Relaxed structures: Ba3Ta2O8

In Ba3Ta2O8, a fraction x of the Ba atoms was replaced by Ca. Every composition used one cell of 13 atoms with 3 of these sites, and the atoms and the lattice relaxed.

Ba3Ta2O8 (R-3m), relaxed in MS-B86bl (VASP):
{"group": "R-3m", "cell": {"a": 6.18, "c": 21.357}, "sites": [["Ba", "3a", 0, 0, 0], ["Ba", "6c", 0, 0, 0.1988], ["O", "6c", 0, 0, 0.3191], ["O", "18h", 0.0037, 0.5019, 0.2327], ["Ta", "6c", 0, 0, 0.4055]]}

Ba3Ta2O8 (R-3m), relaxed in WC (SIESTA):
{"group": "R-3m", "cell": {"a": 6.012, "c": 21.295}, "sites": [["Ba", "3a", 0, 0, 0], ["Ba", "6c", 0, 0, 0.1999], ["O", "6c", 0, 0, 0.3196], ["O", "18h", 0.003, 0.5015, 0.7684], ["Ta", "6c", 0, 0, 0.4061]]}

Ba2CaTa2O8 (R-3m), unstable to distortion according to a learned potential, relaxed in PBEsol (our DFT code) (doubtful: two programs disagree under PBEsol):
{"group": "R-3m", "cell": {"a": 5.984, "c": 20.576}, "sites": [["Ba", "6c", 0, 0, 0.1934], ["Ca", "3a", 0, 0, 0], ["O", "6c", 0, 0, 0.3113], ["O", "18h", 0.0086, 0.5043, 0.7604], ["Ta", "6c", 0, 0, 0.3993]]}

Ba2CaTa2O8 (R-3m), unstable to distortion according to a learned potential, relaxed in MS-B86bl (VASP):
{"group": "R-3m", "cell": {"a": 6.131, "c": 20.745}, "sites": [["Ba", "6c", 0, 0, 0.1935], ["Ca", "3a", 0, 0, 0], ["O", "6c", 0, 0, 0.3118], ["O", "18h", 0.0028, 0.5014, 0.7601], ["Ta", "6c", 0, 0, 0.3994]]}

Ba2CaTa2O8 (R-3m), unstable to distortion according to a learned potential, relaxed in WC (SIESTA):
{"group": "R-3m", "cell": {"a": 5.961, "c": 20.748}, "sites": [["Ba", "6c", 0, 0, 0.1952], ["Ca", "3a", 0, 0, 0], ["O", "6c", 0, 0, 0.3126], ["O", "18h", 0.0098, 0.5049, 0.7612], ["Ta", "6c", 0, 0, 0.4001]]}

BaCa2Ta2O8 (R3m), unstable to distortion according to a learned potential, relaxed in PBEsol (our DFT code):
{"group": "R3m", "cell": {"a": 5.952, "c": 19.613}, "sites": [["Ba", "3a", 0, 0, 0.8086], ["Ca", "3a", 0, 0, 0.1879], ["Ca", "3a", 0, 0, 0.996], ["O", "3a", 0, 0, 0.3052], ["O", "3a", 0, 0, 0.6887], ["O", "9b", 0.0067, 0.5034, 0.7656], ["O", "9b", 0.174, 0.3481, 0.5734], ["Ta", "3a", 0, 0, 0.399], ["Ta", "3a", 0, 0, 0.5974]]}

BaCa2Ta2O8 (R3m), unstable to distortion according to a learned potential, relaxed in MS-B86bl (VASP):
{"group": "R3m", "cell": {"a": 6.079, "c": 19.839}, "sites": [["Ba", "3a", 0, 0, 0.1911], ["Ca", "3a", 0, 0, 0.0025], ["Ca", "3a", 0, 0, 0.8114], ["O", "3a", 0, 0, 0.3114], ["O", "3a", 0, 0, 0.6936], ["O", "9b", 0.0086, 0.5043, 0.7602], ["O", "9b", 0.1681, 0.3362, 0.5688], ["Ta", "3a", 0, 0, 0.4021], ["Ta", "3a", 0, 0, 0.6008]]}

BaCa2Ta2O8 (R3m), unstable to distortion according to a learned potential, relaxed in WC (SIESTA):
{"group": "R3m", "cell": {"a": 5.925, "c": 19.762}, "sites": [["Ba", "3a", 0, 0, 0.8071], ["Ca", "3a", 0, 0, 0.1903], ["Ca", "3a", 0, 0, 0.9962], ["O", "3a", 0, 0, 0.3064], ["O", "3a", 0, 0, 0.6875], ["O", "9b", 0.0082, 0.5041, 0.7662], ["O", "9b", 0.1747, 0.3493, 0.5725], ["Ta", "3a", 0, 0, 0.3996], ["Ta", "3a", 0, 0, 0.5967]]}

Ca3Ta2O8 (R-3m), unstable to distortion according to a learned potential, relaxed in MS-B86bl (VASP):
{"group": "R-3m", "cell": {"a": 5.988, "c": 18.937}, "sites": [["Ca", "3a", 0, 0, 0], ["Ca", "6c", 0, 0, 0.1864], ["O", "6c", 0, 0, 0.3048], ["O", "18h", 0.0098, 0.5049, 0.7648], ["Ta", "6c", 0, 0, 0.4011]]}

Ca3Ta2O8 (R-3m), unstable to distortion according to a learned potential, relaxed in WC (SIESTA):
{"group": "R-3m", "cell": {"a": 5.852, "c": 18.717}, "sites": [["Ca", "3a", 0, 0, 0], ["Ca", "6c", 0, 0, 0.187], ["O", "6c", 0, 0, 0.3041], ["O", "18h", 0.0155, 0.5077, 0.7657], ["Ta", "6c", 0, 0, 0.4014]]}
